Relaxed point defects in Cd3In3As2PSe3 (Cm)

Each is one defect in a periodic cell, named by the atoms that it adds and removes. Nearby atoms may have rearranged, and its site needn't be the most stable one. Unless it was free, the lattice is the bulk crystal's, which may come from another functional.

One Cd vacancy (As16Cd23In24P8Se24, charge -2), relaxed in r2SCAN:
95
Lattice="14.8572 0 0.0016 7.4286 12.8691 0.0008 -4.9513 0 14.1399" pbc="T T T"
P 0.005 0.003 0.032
P 7.425 0.009 0.029
As 3.726 2.179 0.035
As 11.136 2.155 0.003
As 7.397 4.284 0.025
As 14.875 4.285 0.015
P 11.137 6.432 0.027
As 7.417 8.565 0.012
As 14.862 8.582 0.011
As 11.137 10.728 0.013
As 18.57 10.714 0.011
P 3.724 6.412 0.059
In 2.449 0.03 0.828
In 13.639 2.107 0.821
In 9.899 4.337 0.826
In 13.574 6.423 0.817
In 9.922 8.535 0.822
In 17.371 8.51 0.838
In 6.225 10.764 0.821
In 13.65 10.772 0.821
In 17.289 12.867 0.816
In 6.222 2.09 0.941
In 2.498 4.338 0.967
In 6.149 6.43 0.95
Se 2.491 0.018 3.482
Se 9.908 0.012 3.475
Se 13.63 2.126 3.478
Se 6.084 2.315 3.523
Se 9.888 4.311 3.477
Se 6.082 6.245 3.541
Se 13.648 6.436 3.476
Se 9.891 8.545 3.479
Se 17.337 8.547 3.488
Se 6.179 10.731 3.477
Se 13.605 10.764 3.477
Se 2.702 4.31 3.557
Cd 8.542 2.149 4.407
Cd 1.301 2.265 4.415
Cd 12.367 4.29 4.445
Cd 5.022 8.473 4.414
Cd 8.679 10.738 4.444
Cd 16.103 10.708 4.445
Cd 12.378 0 4.541
Cd 5.015 0.125 4.498
Cd 16.161 6.32 4.509
Cd 8.525 6.428 4.495
Cd 12.383 8.584 4.451
As 4.939 4.289 6.686
P -2.485 0.001 7.097
P 4.94 0.032 7.072
As 1.258 2.155 7.057
As 8.639 2.18 7.051
As 12.375 4.288 7.074
P 1.253 6.429 7.08
P 8.636 6.419 7.07
As 4.931 8.556 7.056
As 12.372 8.586 7.078
As 8.659 10.722 7.074
As 16.085 10.725 7.075
In 3.807 2.224 7.823
In 7.298 4.344 7.823
In 3.731 6.308 7.82
In -0.035 0.024 7.867
In 7.375 0.024 7.852
In 11.132 2.102 7.869
In 0.035 4.333 7.872
In 11.062 6.432 7.861
In 7.435 8.521 7.859
In 14.891 8.514 7.873
In 3.742 10.746 7.87
In 11.174 10.801 7.864
Se 0.008 0.008 10.54
Se 7.44 0.004 10.532
Se 3.712 2.139 10.513
Se 11.142 2.124 10.54
Se -0.002 4.312 10.542
Se 7.423 4.314 10.515
Se 3.73 6.422 10.513
Se 11.159 6.437 10.535
Se 14.849 8.547 10.543
Se 7.425 8.556 10.536
Se 3.707 10.737 10.543
Se 11.138 10.758 10.538
Cd 6.186 2.161 11.518
Cd 9.898 4.29 11.529
Cd 2.484 8.555 11.529
Cd 9.91 8.587 11.527
Cd 6.196 10.722 11.53
Cd 13.626 10.72 11.527
Cd 2.48 0.029 11.615
Cd 9.902 -0.001 11.619
Cd -1.235 2.158 11.563
Cd 2.486 4.288 11.551
Cd 6.181 6.423 11.611
Cd 13.617 6.422 11.656

As in place of one Se atom (As17Cd24In24P8Se23, charge -1), relaxed in r2SCAN:
96
Lattice="14.8572 0 0.0016 7.4286 12.8691 0.0008 -4.9513 0 14.1399" pbc="T T T"
P 0.006 0.011 0.03
P 7.426 0.006 0.026
As 11.144 2.153 0.002
As 7.417 4.284 0.013
P 3.706 6.424 0.013
P 11.145 6.438 0.022
As 7.423 8.585 0.007
As 14.858 8.581 0.014
As 11.136 10.724 0.009
As 18.565 10.719 0.011
In 2.45 0.026 0.816
In 9.862 0.004 0.807
In 6.188 2.095 0.826
In 13.651 2.121 0.823
In 9.925 4.338 0.811
In 6.129 6.437 0.822
In 13.584 6.412 0.815
In 9.927 8.534 0.813
In 17.37 8.517 0.83
In 6.216 10.777 0.813
In 13.644 10.771 0.813
In 2.501 4.35 0.954
Se 9.923 0 3.464
Se 6.213 2.129 3.475
Se 13.609 2.102 3.475
As 2.467 4.31 3.514
Se 9.915 4.309 3.47
Se 6.234 6.433 3.472
Se 13.625 6.457 3.469
Se 9.904 8.559 3.468
Se 17.321 8.58 3.478
Se 6.184 10.733 3.47
Se 13.615 10.757 3.47
Se 9.911 12.844 3.471
Cd 8.683 2.148 4.447
Cd 1.291 2.212 4.399
Cd 4.871 4.29 4.4
Cd 12.411 4.286 4.432
Cd 4.95 8.562 4.437
Cd 12.387 8.592 4.444
Cd 8.668 10.714 4.448
Cd 16.099 10.727 4.446
Cd 4.947 0.021 4.528
Cd 8.681 6.432 4.541
Cd 16.139 6.36 4.51
Cd 19.812 12.861 4.538
As 1.226 2.138 7.042
As 4.96 4.284 7.043
P 4.947 0.012 7.085
As 8.67 2.162 7.07
As 12.391 4.284 7.06
P 8.677 6.43 7.093
P 16.087 6.45 7.079
As 4.943 8.578 7.066
As 12.382 8.599 7.068
As 8.656 10.715 7.07
As 16.085 10.723 7.07
P 4.958 12.863 7.089
In -0.036 0.006 7.88
In 7.383 0.009 7.871
In 3.723 2.119 7.869
In 11.175 2.097 7.879
In 0.047 4.334 7.869
In 7.439 4.34 7.886
In 3.662 6.413 7.864
In 11.114 6.436 7.873
In 7.448 8.524 7.88
In 14.884 8.529 7.89
In 3.734 10.767 7.879
In 11.162 10.781 7.88
Se 7.445 0.003 10.534
Se 3.71 2.128 10.537
Se 11.146 2.124 10.536
Se -0.002 4.31 10.532
Se 7.433 4.311 10.544
Se 3.728 6.435 10.535
Se 11.164 6.438 10.532
Se 7.429 8.559 10.54
Se 14.851 8.572 10.547
Se 3.71 10.744 10.54
Se 11.138 10.751 10.541
Se 7.44 12.861 10.541
Cd -1.226 2.149 11.53
Cd 6.193 2.152 11.522
Cd 2.478 4.289 11.53
Cd 9.916 4.289 11.528
Cd 2.48 8.578 11.528
Cd 9.915 8.582 11.532
Cd 6.194 10.72 11.531
Cd 13.622 10.728 11.533
Cd 2.474 0.009 11.617
Cd 9.909 0.004 11.62
Cd 6.19 6.433 11.613
Cd 13.627 6.433 11.616
As -1.254 2.181 14.137
As 9.931 4.286 14.134
